Relaxed structures: P4/nmm BiOBr(001) on Fd-3m Si(110)

4 cells of BiOBr(001) on 3 of Si(110), with [110] along [001]; the film is strained by +3.8% and −2.2% in the plane and −0.4% along its normal. The learned potential PET-MAD placed the film on the substrate, for up to three pairs of terminations. DFT then relaxed up to 6 Å on each side of the interface, with the rest of the substrate held and the rest of the film rigid, and the same atoms of each slab alone.

The interface (24 Bi, 24 Br, 6 H, 24 O and 72 Si atoms), relaxed in r2SCAN+rVV10:
150
Lattice="0 5.431 0 -11.5209 0 0 0 0 60.48" pbc="T T F"
H -11.513 2.223 6.7
H -7.673 2.223 6.7
H -3.832 2.223 6.7
H -9.589 4.58 6.7
H -5.749 4.58 6.7
H -1.909 4.58 6.7
Si -9.593 0.02 7.915
Si -5.753 0.02 7.915
Si -1.913 0.02 7.915
Si -11.513 1.355 7.917
Si -7.672 1.355 7.917
Si -3.832 1.355 7.917
Si -11.515 2.723 9.816
Si -7.675 2.723 9.816
Si -3.834 2.723 9.816
Si -9.594 4.077 9.815
Si -5.754 4.077 9.815
Si -1.914 4.077 9.815
Si -9.599 0.004 11.73
Si -5.758 0.004 11.73
Si -1.918 0.004 11.73
Si -11.517 1.359 11.728
Si -7.677 1.359 11.728
Si -3.836 1.359 11.728
Si -7.681 2.716 13.643
Si -3.84 2.716 13.643
Si 0 2.716 13.643
Si -9.601 4.073 13.643
Si -5.76 4.073 13.643
Si -1.92 4.073 13.643
Si -9.601 0 15.563
Si -5.76 0 15.563
Si -1.92 0 15.563
Si -7.681 1.358 15.563
Si -3.84 1.358 15.563
Si 0 1.358 15.563
Si -7.681 2.716 17.483
Si -3.84 2.716 17.483
Si 0 2.716 17.483
Si -9.601 4.073 17.483
Si -5.76 4.073 17.483
Si -1.92 4.073 17.483
Si -9.601 0 19.404
Si -5.76 0 19.404
Si -1.92 0 19.404
Si -7.681 1.358 19.404
Si -3.84 1.358 19.404
Si 0 1.358 19.404
Si -7.681 2.716 21.324
Si -3.84 2.716 21.324
Si 0 2.716 21.324
Si -9.601 4.073 21.324
Si -5.76 4.073 21.324
Si -1.92 4.073 21.324
Si -9.601 0 23.244
Si -5.76 0 23.244
Si -1.92 0 23.244
Si -7.681 1.358 23.244
Si -3.84 1.358 23.244
Si 0 1.358 23.244
Si -11.512 2.705 25.177
Si -7.678 2.699 25.181
Si -3.854 2.708 25.175
Si -9.592 4.063 25.157
Si -5.77 4.069 25.156
Si -1.922 4.06 25.173
Si -9.582 0.032 27.077
Si -5.773 0.026 27.085
Si -1.928 0.079 27.064
Si -11.504 1.367 27.116
Si -3.862 1.385 27.121
Si -7.677 1.403 27.152
Si -9.573 3.669 28.527
Si -5.777 3.664 28.54
Si -1.94 3.695 28.461
Si -0.02 2.587 29.132
Si -3.827 2.562 29.176
Si -7.681 2.516 29.276
Br -7.778 4.818 32.344
Br -2.023 4.808 32.32
Br -10.616 2.088 32.409
Br -4.939 2.089 32.408
Bi -7.778 2.097 33.919
Bi -2.021 2.097 33.924
Bi -10.651 4.812 33.941
Bi -4.904 4.814 33.94
O -9.215 0.735 35.167
O -6.339 0.735 35.166
O -3.451 0.738 35.154
O -0.583 0.742 35.155
O -9.216 3.46 35.167
O -6.339 3.459 35.166
O -3.45 3.457 35.154
O -0.583 3.453 35.156
Bi -10.654 2.096 36.388
Bi -4.901 2.097 36.388
Bi -7.777 4.812 36.399
Bi -2.014 4.81 36.391
Br -7.777 2.099 37.941
Br -2.017 2.099 37.941
Br -10.658 4.815 37.941
Br -4.897 4.815 37.941
Br -10.66 2.103 40.494
Br -4.9 2.103 40.494
Br -7.78 4.819 40.494
Br -2.02 4.819 40.494
Bi -7.781 2.102 42.039
Bi -2.021 2.102 42.039
Bi -10.662 4.818 42.039
Bi -4.901 4.818 42.039
O -9.221 0.744 43.276
O -6.34 0.743 43.277
O -3.461 0.744 43.276
O -0.58 0.743 43.277
O -9.221 3.459 43.277
O -6.341 3.459 43.276
O -3.46 3.459 43.277
O -0.581 3.459 43.276
Bi -10.656 2.104 44.513
Bi -4.896 2.104 44.513
Bi -7.776 4.82 44.513
Bi -2.016 4.82 44.513
Br -7.777 2.099 46.058
Br -2.017 2.099 46.058
Br -10.658 4.815 46.058
Br -4.897 4.815 46.058
Br -10.66 2.103 48.611
Br -4.9 2.103 48.611
Br -7.78 4.819 48.611
Br -2.02 4.819 48.611
Bi -7.785 2.105 50.145
Bi -2.025 2.105 50.145
Bi -10.665 4.821 50.145
Bi -4.905 4.821 50.145
O -9.223 0.745 51.376
O -6.342 0.746 51.377
O -3.463 0.745 51.376
O -0.582 0.746 51.377
O -9.222 3.461 51.377
O -6.343 3.46 51.376
O -3.462 3.461 51.377
O -0.582 3.46 51.376
Bi -10.663 2.105 52.605
Bi -4.902 2.105 52.605
Bi -7.783 4.821 52.605
Bi -2.022 4.821 52.605
Br -7.779 2.104 54.186
Br -2.018 2.104 54.186
Br -10.659 4.82 54.186
Br -4.899 4.82 54.186

The strained slab of P4/nmm BiOBr(001) alone (24 Bi, 24 Br and 24 O atoms), relaxed in r2SCAN+rVV10:
72
Lattice="0 5.431 0 -11.5209 0 0 0 0 35.84" pbc="T T F"
Br -10.641 2.192 7.011
Br -4.88 2.192 7.011
Br -7.76 4.908 7.011
Br -2 4.908 7.011
Bi -7.764 2.195 8.59
Bi -2.003 2.195 8.59
Bi -10.644 4.91 8.59
Bi -4.884 4.91 8.59
O -9.204 0.835 9.817
O -6.326 0.835 9.819
O -3.443 0.835 9.817
O -0.565 0.835 9.819
O -9.206 3.551 9.819
O -6.323 3.551 9.817
O -3.446 3.551 9.819
O -0.563 3.551 9.817
Bi -10.645 2.194 11.05
Bi -4.884 2.194 11.05
Bi -7.765 4.91 11.05
Bi -2.004 4.91 11.05
Br -7.764 2.192 12.584
Br -2.003 2.192 12.584
Br -10.644 4.908 12.584
Br -4.883 4.908 12.584
Br -10.647 2.196 15.137
Br -4.886 2.196 15.137
Br -7.766 4.912 15.137
Br -2.006 4.912 15.137
Bi -7.768 2.195 16.683
Bi -2.007 2.195 16.683
Bi -10.648 4.91 16.683
Bi -4.888 4.91 16.683
O -9.208 0.837 17.919
O -6.327 0.836 17.92
O -3.447 0.837 17.919
O -0.566 0.836 17.92
O -9.207 3.552 17.92
O -6.327 3.552 17.919
O -3.446 3.552 17.92
O -0.567 3.552 17.919
Bi -10.643 2.197 19.157
Bi -4.882 2.197 19.157
Bi -7.763 4.913 19.157
Bi -2.002 4.913 19.157
Br -7.764 2.192 20.701
Br -2.003 2.192 20.701
Br -10.644 4.908 20.701
Br -4.883 4.908 20.701
Br -10.647 2.196 23.254
Br -4.886 2.196 23.254
Br -7.766 4.912 23.254
Br -2.006 4.912 23.254
Bi -7.772 2.198 24.788
Bi -2.011 2.198 24.788
Bi -10.652 4.914 24.788
Bi -4.891 4.914 24.788
O -9.209 0.838 26.019
O -6.329 0.839 26.02
O -3.449 0.838 26.019
O -0.568 0.839 26.02
O -9.209 3.554 26.02
O -6.329 3.553 26.019
O -3.448 3.554 26.02
O -0.569 3.553 26.019
Bi -10.649 2.198 27.248
Bi -4.889 2.198 27.248
Bi -7.769 4.914 27.248
Bi -2.009 4.914 27.248
Br -7.765 2.197 28.829
Br -2.005 2.197 28.829
Br -10.646 4.913 28.829
Br -4.885 4.913 28.829
